Relaxed structures from a DFT study of an adlayer of SiH3 on Si-terminated tetragonal MoSi2(112)

They can include metastable forms and reference structures, such as a clean host or a free molecule. Learned potentials proposed many of the starting structures, and made any amorphous part.

A slab (H12Mo24Si64), relaxed in rev-vdW-DF2 with the first 48 atoms held:
100
Lattice="12.8556 0 0 -3.222 9.6417 0 0 0 25" pbc="T T F"
Si 3.178 3.18 6
Si 9.606 3.18 6
Si -0.039 6.394 6
Si 6.389 6.394 6
Si 3.172 9.608 6
Si 9.6 9.608 6
Si 5.609 2.397 6.673
Si 12.036 2.397 6.673
Si 2.392 5.611 6.673
Si 8.82 5.611 6.673
Si -0.825 8.825 6.673
Si 5.603 8.825 6.673
Mo 1.581 1.583 7.321
Mo 8.009 1.583 7.321
Mo 4.793 4.797 7.321
Mo 11.22 4.797 7.321
Mo 1.576 8.011 7.321
Mo 8.004 8.011 7.321
Si 3.982 0.769 7.968
Si 10.41 0.769 7.968
Si 0.765 3.983 7.968
Si 7.193 3.983 7.968
Si 3.977 7.197 7.968
Si 10.404 7.197 7.968
Si 3.196 3.199 8.641
Si 9.624 3.199 8.641
Si -0.02 6.413 8.641
Si 6.407 6.413 8.641
Si 3.191 9.627 8.641
Si 9.619 9.627 8.641
Mo 5.597 2.385 9.289
Mo 12.024 2.385 9.289
Mo 2.38 5.599 9.289
Mo 8.808 5.599 9.289
Mo -0.836 8.813 9.289
Mo 5.591 8.813 9.289
Si 1.57 1.571 9.937
Si 7.997 1.571 9.937
Si 4.781 4.785 9.937
Si 11.209 4.785 9.937
Si 1.564 7.999 9.937
Si 7.992 7.999 9.937
Si 4 0.787 10.609
Si 10.428 0.787 10.609
Si 0.784 4.001 10.609
Si 7.212 4.001 10.609
Si 3.995 7.215 10.609
Si 10.423 7.215 10.609
Mo 6.407 6.413 11.249
Mo 3.2 3.203 11.259
Mo 9.624 3.192 11.252
Mo -0.026 6.417 11.256
Mo 3.19 9.627 11.25
Mo 9.614 9.624 11.261
Si 8.828 5.613 11.85
Si 5.605 8.829 11.85
Si 5.609 2.402 11.874
Si 12.038 2.4 11.873
Si 2.399 5.614 11.874
Si -0.819 8.823 11.875
Si 7.988 1.593 12.746
Si 7.998 8.012 12.723
Si 1.58 1.587 12.76
Si 4.785 4.798 12.769
Si 11.226 4.785 12.751
Si 1.568 8.01 12.766
Mo 4.003 0.795 13.125
Mo 0.793 4.009 13.128
Mo 7.229 4.02 13.141
Mo 4.007 7.234 13.146
Mo 10.441 0.798 13.163
Mo -2.415 7.227 13.165
Si 9.6 3.175 13.844
Si -0.054 6.407 13.85
Si 6.371 6.405 13.848
Si 3.127 9.638 13.85
Si 9.587 9.634 13.85
Si 3.156 3.191 13.862
Si 8.811 5.704 14.313
Si 5.578 8.912 14.312
Si -0.843 2.525 14.483
Si 5.567 2.492 14.456
Si 2.321 5.744 14.464
Si -0.894 8.996 14.484
Si 5.995 2.495 16.774
Si 11.88 2.672 16.833
Si 2.514 5.814 16.814
Si -0.89 8.969 16.841
H 7.339 1.858 16.955
H -1.36 4.079 17.173
H 3.682 4.967 17.212
H 2.779 7.221 17.246
H 2.358 0.734 17.348
H 6.065 3.902 17.274
H 0.34 8.268 17.325
H 10.856 1.734 17.389
H 0.355 2.381 17.449
H -2.1 8.272 17.38
H 1.287 5.307 17.503
H 4.98 1.734 17.569

A slab (H12Mo24Si64), relaxed in rev-vdW-DF2 with the first 48 atoms held:
100
Lattice="12.8556 0 0 -3.222 9.6417 0 0 0 25" pbc="T T F"
Si 3.178 3.18 6
Si 9.606 3.18 6
Si -0.039 6.394 6
Si 6.389 6.394 6
Si 3.172 9.608 6
Si 9.6 9.608 6
Si 5.609 2.397 6.673
Si 12.036 2.397 6.673
Si 2.392 5.611 6.673
Si 8.82 5.611 6.673
Si -0.825 8.825 6.673
Si 5.603 8.825 6.673
Mo 1.581 1.583 7.321
Mo 8.009 1.583 7.321
Mo 4.793 4.797 7.321
Mo 11.22 4.797 7.321
Mo 1.576 8.011 7.321
Mo 8.004 8.011 7.321
Si 3.982 0.769 7.968
Si 10.41 0.769 7.968
Si 0.765 3.983 7.968
Si 7.193 3.983 7.968
Si 3.977 7.197 7.968
Si 10.404 7.197 7.968
Si 3.196 3.199 8.641
Si 9.624 3.199 8.641
Si -0.02 6.413 8.641
Si 6.407 6.413 8.641
Si 3.191 9.627 8.641
Si 9.619 9.627 8.641
Mo 5.597 2.385 9.289
Mo 12.024 2.385 9.289
Mo 2.38 5.599 9.289
Mo 8.808 5.599 9.289
Mo -0.836 8.813 9.289
Mo 5.591 8.813 9.289
Si 1.57 1.571 9.937
Si 7.997 1.571 9.937
Si 4.781 4.785 9.937
Si 11.209 4.785 9.937
Si 1.564 7.999 9.937
Si 7.992 7.999 9.937
Si 4 0.787 10.609
Si 10.428 0.787 10.609
Si 0.784 4.001 10.609
Si 7.212 4.001 10.609
Si 3.995 7.215 10.609
Si 10.423 7.215 10.609
Mo 3.204 3.189 11.264
Mo 9.631 3.197 11.274
Mo -0.04 6.416 11.287
Mo 6.41 6.409 11.255
Mo 3.176 9.621 11.256
Mo 9.619 9.605 11.27
Si 8.804 5.626 11.825
Si 5.604 8.829 11.848
Si 5.61 2.399 11.871
Si 12.045 2.388 11.879
Si 2.402 5.603 11.879
Si -0.838 8.849 11.855
Si 7.992 1.571 12.739
Si 11.247 4.766 12.7
Si 1.629 7.984 12.68
Si 7.997 7.985 12.716
Si 1.6 1.585 12.751
Si 4.798 4.787 12.758
Mo 0.802 3.998 13.131
Mo 7.224 4 13.127
Mo 4.02 7.229 13.146
Mo 4.032 0.814 13.175
Mo 10.443 0.783 13.162
Mo 10.43 7.241 13.257
Si 9.601 9.614 13.823
Si 3.203 3.148 13.867
Si 9.648 3.067 13.87
Si 0.006 6.262 13.898
Si 6.426 6.327 13.867
Si 3.194 9.574 13.855
Si 9.067 5.342 14.281
Si -0.375 8.611 14.276
Si 5.772 8.723 14.309
Si -0.543 2.265 14.504
Si 5.85 2.284 14.479
Si 2.623 5.484 14.465
Si 9.858 7.178 15.704
H 9.11 5.642 15.951
H 8.695 7.893 16.325
Si 5.952 2.219 16.83
Si 2.61 5.845 16.792
H -1.98 6.93 16.781
Si -0.638 2.295 16.855
H 1.998 7.192 17.03
H 7.392 2.31 17.237
H 11.627 3.598 17.299
H 4.021 5.87 17.287
H 5.366 0.956 17.378
H 11.388 1.173 17.396
H 0.749 2.191 17.409
H 5.224 3.391 17.41
H 1.837 4.816 17.555

A slab (H18Mo24Si66), relaxed in rev-vdW-DF2 with the first 48 atoms held:
108
Lattice="12.8556 0 0 -3.222 9.6417 0 0 0 25" pbc="T T F"
Si 3.178 3.18 6
Si 9.606 3.18 6
Si -0.039 6.394 6
Si 6.389 6.394 6
Si 3.172 9.608 6
Si 9.6 9.608 6
Si 5.609 2.397 6.673
Si 12.036 2.397 6.673
Si 2.392 5.611 6.673
Si 8.82 5.611 6.673
Si -0.825 8.825 6.673
Si 5.603 8.825 6.673
Mo 1.581 1.583 7.321
Mo 8.009 1.583 7.321
Mo 4.793 4.797 7.321
Mo 11.22 4.797 7.321
Mo 1.576 8.011 7.321
Mo 8.004 8.011 7.321
Si 3.982 0.769 7.968
Si 10.41 0.769 7.968
Si 0.765 3.983 7.968
Si 7.193 3.983 7.968
Si 3.977 7.197 7.968
Si 10.404 7.197 7.968
Si 3.196 3.199 8.641
Si 9.624 3.199 8.641
Si -0.02 6.413 8.641
Si 6.407 6.413 8.641
Si 3.191 9.627 8.641
Si 9.619 9.627 8.641
Mo 5.597 2.385 9.289
Mo 12.024 2.385 9.289
Mo 2.38 5.599 9.289
Mo 8.808 5.599 9.289
Mo -0.836 8.813 9.289
Mo 5.591 8.813 9.289
Si 1.57 1.571 9.937
Si 7.997 1.571 9.937
Si 4.781 4.785 9.937
Si 11.209 4.785 9.937
Si 1.564 7.999 9.937
Si 7.992 7.999 9.937
Si 4 0.787 10.609
Si 10.428 0.787 10.609
Si 0.784 4.001 10.609
Si 7.212 4.001 10.609
Si 3.995 7.215 10.609
Si 10.423 7.215 10.609
Mo 3.199 3.201 11.252
Mo 9.627 3.201 11.253
Mo -0.017 6.415 11.252
Mo 6.411 6.415 11.253
Mo 3.194 9.629 11.253
Mo 9.622 9.629 11.254
Si 5.615 2.401 11.878
Si 12.042 2.402 11.871
Si 2.398 5.616 11.87
Si 8.825 5.616 11.879
Si -0.819 8.829 11.879
Si 5.61 8.83 11.87
Si 1.579 1.583 12.764
Si 8.01 1.581 12.765
Si 4.79 4.797 12.764
Si 11.221 4.794 12.763
Si 1.577 8.009 12.764
Si 8.001 8.011 12.766
Mo 4.01 0.796 13.136
Mo 10.44 0.798 13.129
Mo 0.796 4.012 13.129
Mo 7.222 4.01 13.136
Mo 4.007 7.225 13.129
Mo 10.434 7.223 13.136
Si 3.18 3.176 13.843
Si 9.606 3.179 13.844
Si -0.038 6.392 13.843
Si 6.392 6.39 13.844
Si 3.172 9.608 13.845
Si 9.605 9.603 13.845
Si -0.787 2.41 14.454
Si 5.639 2.43 14.483
Si 2.422 5.628 14.454
Si 8.86 5.634 14.483
Si -0.778 8.842 14.483
Si 5.631 8.843 14.454
Si -0.509 2.724 16.774
Si 2.708 5.929 16.775
Si 5.919 9.152 16.774
Si 5.532 2.376 16.852
Si 8.761 5.569 16.852
Si -0.84 8.746 16.852
H 8.86 0.952 17.063
H 0.931 2.455 17.087
H -0.8 4.164 17.062
H 4.147 5.648 17.082
H 2.429 7.37 17.07
H 7.358 8.873 17.081
H 5.947 1.023 17.339
H 4.125 2.639 17.291
H 9.078 4.185 17.326
H 7.38 5.929 17.301
H -0.569 7.343 17.297
H -2.197 9.155 17.334
H 3.402 0.007 17.465
H 6.425 3.403 17.466
H 9.73 6.523 17.47
H 11.485 1.863 17.64
H 1.843 5.071 17.64
H 5.054 8.296 17.641

A slab (H18Mo24Si66), relaxed in rev-vdW-DF2 with the first 48 atoms held:
108
Lattice="12.8556 0 0 -3.222 9.6417 0 0 0 25" pbc="T T F"
Si 3.178 3.18 6
Si 9.606 3.18 6
Si -0.039 6.394 6
Si 6.389 6.394 6
Si 3.172 9.608 6
Si 9.6 9.608 6
Si 5.609 2.397 6.673
Si 12.036 2.397 6.673
Si 2.392 5.611 6.673
Si 8.82 5.611 6.673
Si -0.825 8.825 6.673
Si 5.603 8.825 6.673
Mo 1.581 1.583 7.321
Mo 8.009 1.583 7.321
Mo 4.793 4.797 7.321
Mo 11.22 4.797 7.321
Mo 1.576 8.011 7.321
Mo 8.004 8.011 7.321
Si 3.982 0.769 7.968
Si 10.41 0.769 7.968
Si 0.765 3.983 7.968
Si 7.193 3.983 7.968
Si 3.977 7.197 7.968
Si 10.404 7.197 7.968
Si 3.196 3.199 8.641
Si 9.624 3.199 8.641
Si -0.02 6.413 8.641
Si 6.407 6.413 8.641
Si 3.191 9.627 8.641
Si 9.619 9.627 8.641
Mo 5.597 2.385 9.289
Mo 12.024 2.385 9.289
Mo 2.38 5.599 9.289
Mo 8.808 5.599 9.289
Mo -0.836 8.813 9.289
Mo 5.591 8.813 9.289
Si 1.57 1.571 9.937
Si 7.997 1.571 9.937
Si 4.781 4.785 9.937
Si 11.209 4.785 9.937
Si 1.564 7.999 9.937
Si 7.992 7.999 9.937
Si 4 0.787 10.609
Si 10.428 0.787 10.609
Si 0.784 4.001 10.609
Si 7.212 4.001 10.609
Si 3.995 7.215 10.609
Si 10.423 7.215 10.609
Mo 3.204 3.201 11.258
Mo 9.61 3.207 11.271
Mo -0.023 6.414 11.254
Mo 6.413 6.395 11.257
Mo 3.195 9.633 11.26
Mo 9.624 9.622 11.256
Si 5.612 2.392 11.893
Si 12.044 2.388 11.88
Si 2.392 5.612 11.872
Si 8.803 5.632 11.873
Si -0.822 8.827 11.884
Si 5.608 8.83 11.876
Si -1.588 4.801 12.639
Si 1.588 1.575 12.744
Si 4.782 4.803 12.741
Si 8.014 1.578 12.756
Si 1.571 8.004 12.765
Si 8.005 8.011 12.767
Mo 4.005 0.786 13.125
Mo 10.442 0.792 13.128
Mo 0.791 4.007 13.126
Mo -2.406 7.227 13.143
Mo 3.995 7.218 13.121
Mo 7.219 4.023 13.257
Si 9.675 3.106 13.845
Si 3.167 3.178 13.844
Si 6.364 6.423 13.822
Si 3.184 9.594 13.849
Si -0.035 6.365 13.854
Si 9.624 9.572 13.851
Si 9.207 5.427 14.388
Si -0.62 2.28 14.481
Si 5.565 2.415 14.513
Si 2.423 5.631 14.465
Si -0.677 8.78 14.504
Si 5.67 8.804 14.473
Si 7.388 4.194 15.744
H 8.726 5.267 15.982
H 8.04 3.133 16.589
H 6.476 4.997 16.623
Si 5.178 1.945 16.834
Si -0.7 2.63 16.813
Si 2.531 5.812 16.816
Si -0.97 8.551 16.843
Si 5.965 8.807 16.813
H 3.689 1.819 16.934
H -1.243 4.011 17.024
H 5.803 0.616 17.122
H -1.667 7.254 17.116
H 7.432 8.625 17.059
H 2.602 7.262 17.174
H 3.779 5.137 17.298
H 1.397 0.028 17.352
H 8.76 0.48 17.384
H 0.689 2.574 17.365
H 11.297 1.651 17.547
H 1.348 5.201 17.497
H 5.222 7.706 17.497
H 0.327 8.568 17.587
H 5.629 2.916 17.879

A slab (H18Mo24Si66), relaxed in rev-vdW-DF2 with the first 48 atoms held:
108
Lattice="12.8556 0 0 -3.222 9.6417 0 0 0 25" pbc="T T F"
Si 3.178 3.18 6
Si 9.606 3.18 6
Si -0.039 6.394 6
Si 6.389 6.394 6
Si 3.172 9.608 6
Si 9.6 9.608 6
Si 5.609 2.397 6.673
Si 12.036 2.397 6.673
Si 2.392 5.611 6.673
Si 8.82 5.611 6.673
Si -0.825 8.825 6.673
Si 5.603 8.825 6.673
Mo 1.581 1.583 7.321
Mo 8.009 1.583 7.321
Mo 4.793 4.797 7.321
Mo 11.22 4.797 7.321
Mo 1.576 8.011 7.321
Mo 8.004 8.011 7.321
Si 3.982 0.769 7.968
Si 10.41 0.769 7.968
Si 0.765 3.983 7.968
Si 7.193 3.983 7.968
Si 3.977 7.197 7.968
Si 10.404 7.197 7.968
Si 3.196 3.199 8.641
Si 9.624 3.199 8.641
Si -0.02 6.413 8.641
Si 6.407 6.413 8.641
Si 3.191 9.627 8.641
Si 9.619 9.627 8.641
Mo 5.597 2.385 9.289
Mo 12.024 2.385 9.289
Mo 2.38 5.599 9.289
Mo 8.808 5.599 9.289
Mo -0.836 8.813 9.289
Mo 5.591 8.813 9.289
Si 1.57 1.571 9.937
Si 7.997 1.571 9.937
Si 4.781 4.785 9.937
Si 11.209 4.785 9.937
Si 1.564 7.999 9.937
Si 7.992 7.999 9.937
Si 4 0.787 10.609
Si 10.428 0.787 10.609
Si 0.784 4.001 10.609
Si 7.212 4.001 10.609
Si 3.995 7.215 10.609
Si 10.423 7.215 10.609
Mo 3.2 3.201 11.253
Mo 9.627 3.202 11.253
Mo -0.017 6.415 11.253
Mo 6.411 6.415 11.253
Mo 3.194 9.629 11.253
Mo 9.622 9.629 11.253
Si 5.614 2.402 11.879
Si 12.043 2.402 11.87
Si 2.398 5.616 11.87
Si 8.825 5.615 11.879
Si -0.819 8.829 11.879
Si 5.609 8.83 11.87
Si 1.579 1.584 12.765
Si 8.01 1.581 12.764
Si 4.79 4.797 12.765
Si 11.221 4.795 12.764
Si 1.577 8.008 12.764
Si 8.001 8.011 12.764
Mo 4.011 0.796 13.136
Mo 10.44 0.798 13.129
Mo 0.796 4.012 13.129
Mo 7.222 4.009 13.136
Mo 4.007 7.226 13.129
Mo 10.433 7.224 13.136
Si 3.181 3.176 13.844
Si 9.605 3.179 13.844
Si -0.039 6.394 13.844
Si 6.392 6.39 13.844
Si 3.172 9.607 13.844
Si 9.603 9.604 13.843
Si -0.792 2.416 14.454
Si 5.648 2.42 14.483
Si 2.42 5.628 14.454
Si 8.857 5.637 14.483
Si 5.633 8.841 14.454
Si -0.791 8.854 14.483
Si -0.507 2.722 16.775
Si 2.706 5.936 16.774
Si 5.916 9.149 16.775
Si 5.56 2.344 16.852
Si 8.773 5.557 16.852
Si -0.891 8.79 16.852
H 8.852 0.948 17.065
H 0.93 2.44 17.084
H -0.785 4.165 17.066
H 4.145 5.663 17.083
H 2.419 7.377 17.066
H 7.354 8.874 17.085
H 5.872 0.955 17.316
H 4.183 2.709 17.311
H 9.104 4.172 17.313
H 7.391 5.904 17.314
H -0.53 7.418 17.329
H -2.285 9.105 17.298
H 3.267 0.134 17.47
H 6.538 3.287 17.47
H 9.74 6.512 17.471
H 11.48 1.868 17.641
H 1.843 5.076 17.641
H 5.052 8.29 17.64

A slab (H18Mo24Si66), relaxed in rev-vdW-DF2 with the first 48 atoms held:
108
Lattice="12.8556 0 0 -3.222 9.6417 0 0 0 25" pbc="T T F"
Si 3.178 3.18 6
Si 9.606 3.18 6
Si -0.039 6.394 6
Si 6.389 6.394 6
Si 3.172 9.608 6
Si 9.6 9.608 6
Si 5.609 2.397 6.673
Si 12.036 2.397 6.673
Si 2.392 5.611 6.673
Si 8.82 5.611 6.673
Si -0.825 8.825 6.673
Si 5.603 8.825 6.673
Mo 1.581 1.583 7.321
Mo 8.009 1.583 7.321
Mo 4.793 4.797 7.321
Mo 11.22 4.797 7.321
Mo 1.576 8.011 7.321
Mo 8.004 8.011 7.321
Si 3.982 0.769 7.968
Si 10.41 0.769 7.968
Si 0.765 3.983 7.968
Si 7.193 3.983 7.968
Si 3.977 7.197 7.968
Si 10.404 7.197 7.968
Si 3.196 3.199 8.641
Si 9.624 3.199 8.641
Si -0.02 6.413 8.641
Si 6.407 6.413 8.641
Si 3.191 9.627 8.641
Si 9.619 9.627 8.641
Mo 5.597 2.385 9.289
Mo 12.024 2.385 9.289
Mo 2.38 5.599 9.289
Mo 8.808 5.599 9.289
Mo -0.836 8.813 9.289
Mo 5.591 8.813 9.289
Si 1.57 1.571 9.937
Si 7.997 1.571 9.937
Si 4.781 4.785 9.937
Si 11.209 4.785 9.937
Si 1.564 7.999 9.937
Si 7.992 7.999 9.937
Si 4 0.787 10.609
Si 10.428 0.787 10.609
Si 0.784 4.001 10.609
Si 7.212 4.001 10.609
Si 3.995 7.215 10.609
Si 10.423 7.215 10.609
Mo 3.199 3.198 11.258
Mo 9.635 3.178 11.267
Mo -0.016 6.411 11.251
Mo 6.412 6.419 11.26
Mo 3.197 9.63 11.257
Mo 9.601 9.634 11.268
Si 5.604 8.828 11.832
Si 5.604 2.4 11.878
Si 12.032 2.409 11.885
Si 2.395 5.61 11.872
Si 8.829 5.611 11.882
Si -0.817 8.82 11.885
Si 1.601 1.593 12.704
Si 1.577 7.998 12.747
Si 8.024 7.996 12.734
Si 7.993 1.588 12.751
Si 4.785 4.792 12.769
Si 11.238 4.79 12.763
Mo 4.004 0.788 13.138
Mo 0.809 4.01 13.125
Mo 7.214 4.005 13.125
Mo 3.999 7.221 13.116
Mo 10.44 7.217 13.131
Mo 10.437 0.8 13.264
Si 9.597 3.194 13.839
Si 6.43 6.35 13.848
Si -0.016 6.351 13.848
Si -3.178 9.546 13.84
Si 3.157 9.602 13.848
Si 3.196 3.149 13.865
Si 5.626 8.725 14.327
Si -0.488 2.224 14.477
Si 5.715 2.358 14.478
Si 2.525 5.549 14.459
Si 8.948 5.555 14.491
Si -0.621 8.709 14.507
Si 10.274 0.511 15.744
H 5.77 8.898 15.954
H 7.973 9.282 16.542
H 9.512 1.399 16.678
Si 5.855 2.303 16.835
Si -0.152 2.646 16.788
Si 8.725 5.657 16.847
Si 2.784 6.005 16.758
H 1.333 2.523 16.937
Si -0.861 8.584 16.863
H -0.556 4.069 17.006
H 4.255 5.999 17.042
H 2.277 7.4 16.965
H 7.279 2.519 17.239
H 7.332 5.3 17.258
H 9.011 7.047 17.317
H -0.894 7.147 17.286
H -2.153 9.226 17.262
H 5.406 0.979 17.367
H 5.016 3.385 17.439
H 9.685 4.718 17.507
H 0.251 9.272 17.584
H 2.096 5.087 17.718
H 12.056 1.799 17.84

A slab (H21Mo24Si67), relaxed in rev-vdW-DF2 with the first 48 atoms held:
112
Lattice="12.8556 0 0 -3.222 9.6417 0 0 0 25" pbc="T T F"
Si 3.178 3.18 6
Si 9.606 3.18 6
Si -0.039 6.394 6
Si 6.389 6.394 6
Si 3.172 9.608 6
Si 9.6 9.608 6
Si 5.609 2.397 6.673
Si 12.036 2.397 6.673
Si 2.392 5.611 6.673
Si 8.82 5.611 6.673
Si -0.825 8.825 6.673
Si 5.603 8.825 6.673
Mo 1.581 1.583 7.321
Mo 8.009 1.583 7.321
Mo 4.793 4.797 7.321
Mo 11.22 4.797 7.321
Mo 1.576 8.011 7.321
Mo 8.004 8.011 7.321
Si 3.982 0.769 7.968
Si 10.41 0.769 7.968
Si 0.765 3.983 7.968
Si 7.193 3.983 7.968
Si 3.977 7.197 7.968
Si 10.404 7.197 7.968
Si 3.196 3.199 8.641
Si 9.624 3.199 8.641
Si -0.02 6.413 8.641
Si 6.407 6.413 8.641
Si 3.191 9.627 8.641
Si 9.619 9.627 8.641
Mo 5.597 2.385 9.289
Mo 12.024 2.385 9.289
Mo 2.38 5.599 9.289
Mo 8.808 5.599 9.289
Mo -0.836 8.813 9.289
Mo 5.591 8.813 9.289
Si 1.57 1.571 9.937
Si 7.997 1.571 9.937
Si 4.781 4.785 9.937
Si 11.209 4.785 9.937
Si 1.564 7.999 9.937
Si 7.992 7.999 9.937
Si 4 0.787 10.609
Si 10.428 0.787 10.609
Si 0.784 4.001 10.609
Si 7.212 4.001 10.609
Si 3.995 7.215 10.609
Si 10.423 7.215 10.609
Mo 6.412 6.393 11.239
Mo 3.201 9.632 11.246
Mo 9.624 9.626 11.248
Mo 3.202 3.2 11.251
Mo 9.607 3.208 11.268
Mo -0.014 6.411 11.254
Si 5.609 2.405 11.9
Si 12.048 2.397 11.878
Si 2.393 5.612 11.881
Si 8.81 5.621 11.893
Si -0.811 8.829 11.876
Si 5.619 8.826 11.871
Si 8.02 1.579 12.729
Si 4.777 4.785 12.72
Si 11.229 4.79 12.732
Si 1.589 1.573 12.763
Si 1.574 8 12.755
Si 8.024 8.005 12.78
Mo 4.024 0.787 13.12
Mo 10.449 0.796 13.123
Mo 0.789 4.006 13.132
Mo -2.402 7.23 13.121
Mo 4.012 7.214 13.121
Mo 7.208 4.045 13.287
Si 3.2 3.135 13.847
Si 6.383 6.433 13.771
Si 3.205 9.526 13.82
Si 9.628 9.565 13.842
Si 9.642 3.087 13.869
Si -0.013 6.356 13.852
Si 5.859 2.159 14.515
Si -0.64 2.292 14.484
Si 9.245 5.394 14.473
Si 2.567 5.49 14.479
Si -0.672 8.749 14.472
Si 5.773 8.747 14.468
Si 6.53 4.633 15.781
H 5.052 4.526 16.047
H 6.832 6.025 16.313
H 5.331 0.116 16.745
Si 5.81 1.537 16.815
H 7.203 3.77 16.807
Si 2.432 5.607 16.846
Si 9.738 5.615 16.78
H -1.621 5.729 16.787
Si 6.124 8.942 16.793
Si -0.799 9.026 16.824
Si -0.538 2.269 16.852
H 7.493 8.399 17.045
H 2.594 0.843 17.11
H 9.356 0.758 17.123
H 1.003 5.802 17.243
H 0.72 2.94 17.296
H 9.161 6.883 17.309
H 12.311 0.865 17.36
H 7.164 1.518 17.441
H 11.148 2.992 17.431
H 3.238 6.757 17.355
H -2.123 8.59 17.352
H 2.935 4.34 17.46
H 0.278 8.256 17.515
H 4.874 2.318 17.679
H 9.332 4.478 17.658
H 5.13 8.237 17.658

A slab (H21Mo24Si67), relaxed in rev-vdW-DF2 with the first 48 atoms held:
112
Lattice="12.8556 0 0 -3.222 9.6417 0 0 0 25" pbc="T T F"
Si 3.178 3.18 6
Si 9.606 3.18 6
Si -0.039 6.394 6
Si 6.389 6.394 6
Si 3.172 9.608 6
Si 9.6 9.608 6
Si 5.609 2.397 6.673
Si 12.036 2.397 6.673
Si 2.392 5.611 6.673
Si 8.82 5.611 6.673
Si -0.825 8.825 6.673
Si 5.603 8.825 6.673
Mo 1.581 1.583 7.321
Mo 8.009 1.583 7.321
Mo 4.793 4.797 7.321
Mo 11.22 4.797 7.321
Mo 1.576 8.011 7.321
Mo 8.004 8.011 7.321
Si 3.982 0.769 7.968
Si 10.41 0.769 7.968
Si 0.765 3.983 7.968
Si 7.193 3.983 7.968
Si 3.977 7.197 7.968
Si 10.404 7.197 7.968
Si 3.196 3.199 8.641
Si 9.624 3.199 8.641
Si -0.02 6.413 8.641
Si 6.407 6.413 8.641
Si 3.191 9.627 8.641
Si 9.619 9.627 8.641
Mo 5.597 2.385 9.289
Mo 12.024 2.385 9.289
Mo 2.38 5.599 9.289
Mo 8.808 5.599 9.289
Mo -0.836 8.813 9.289
Mo 5.591 8.813 9.289
Si 1.57 1.571 9.937
Si 7.997 1.571 9.937
Si 4.781 4.785 9.937
Si 11.209 4.785 9.937
Si 1.564 7.999 9.937
Si 7.992 7.999 9.937
Si 4 0.787 10.609
Si 10.428 0.787 10.609
Si 0.784 4.001 10.609
Si 7.212 4.001 10.609
Si 3.995 7.215 10.609
Si 10.423 7.215 10.609
Mo 3.202 3.177 11.242
Mo -0.011 6.414 11.248
Mo 9.607 3.201 11.281
Mo 6.423 6.39 11.264
Mo 3.174 9.639 11.284
Mo 9.625 9.625 11.25
Si 5.582 2.423 11.838
Si 12.041 2.39 11.885
Si 2.402 5.609 11.873
Si 8.825 5.618 11.893
Si -0.826 8.828 11.895
Si 5.619 8.814 11.885
Si 1.557 1.563 12.73
Si 8.065 1.555 12.684
Si 11.238 4.796 12.699
Si 1.574 7.997 12.721
Si 8.036 8.004 12.737
Si 4.802 4.785 12.769
Mo 10.447 0.785 13.133
Mo 0.793 3.999 13.121
Mo -2.396 7.215 13.108
Mo 4.017 7.202 13.118
Mo 3.987 0.832 13.285
Mo 7.24 4.021 13.252
Si 3.147 3.218 13.776
Si -0.01 6.308 13.834
Si 6.407 6.385 13.828
Si 9.679 3.118 13.875
Si 3.225 9.425 13.888
Si 9.629 9.546 13.858
Si 6.013 2.042 14.26
Si -0.597 2.256 14.492
Si 2.566 5.522 14.478
Si 9.179 5.471 14.494
Si -0.581 8.59 14.518
Si 5.86 8.682 14.504
Si 6.899 3.779 15.727
Si 3.392 1.429 15.797
H 6.045 2.248 15.895
H 1.941 1.24 16.147
H 3.627 2.85 16.276
H 5.815 4.427 16.517
H 7.939 3.223 16.656
H 4.203 0.645 16.791
Si 2.699 5.747 16.828
Si 8.94 5.984 16.817
H -1.029 6.548 16.77
Si -0.633 7.995 16.828
Si -0.754 2.294 16.858
H 9.173 7.455 16.911
Si 5.743 8.843 16.86
H 2.783 7.21 17.11
H 7.957 0.254 17.209
H 10.686 2.594 17.247
H 3.958 5.109 17.317
H 7.552 5.75 17.343
H 12.483 0.963 17.424
H 0.135 3.343 17.44
H 7.076 9.264 17.388
H 5.356 7.557 17.513
H 0.691 8.067 17.509
H 1.532 5.166 17.558
H 9.884 5.242 17.703
H -1.635 8.736 17.653
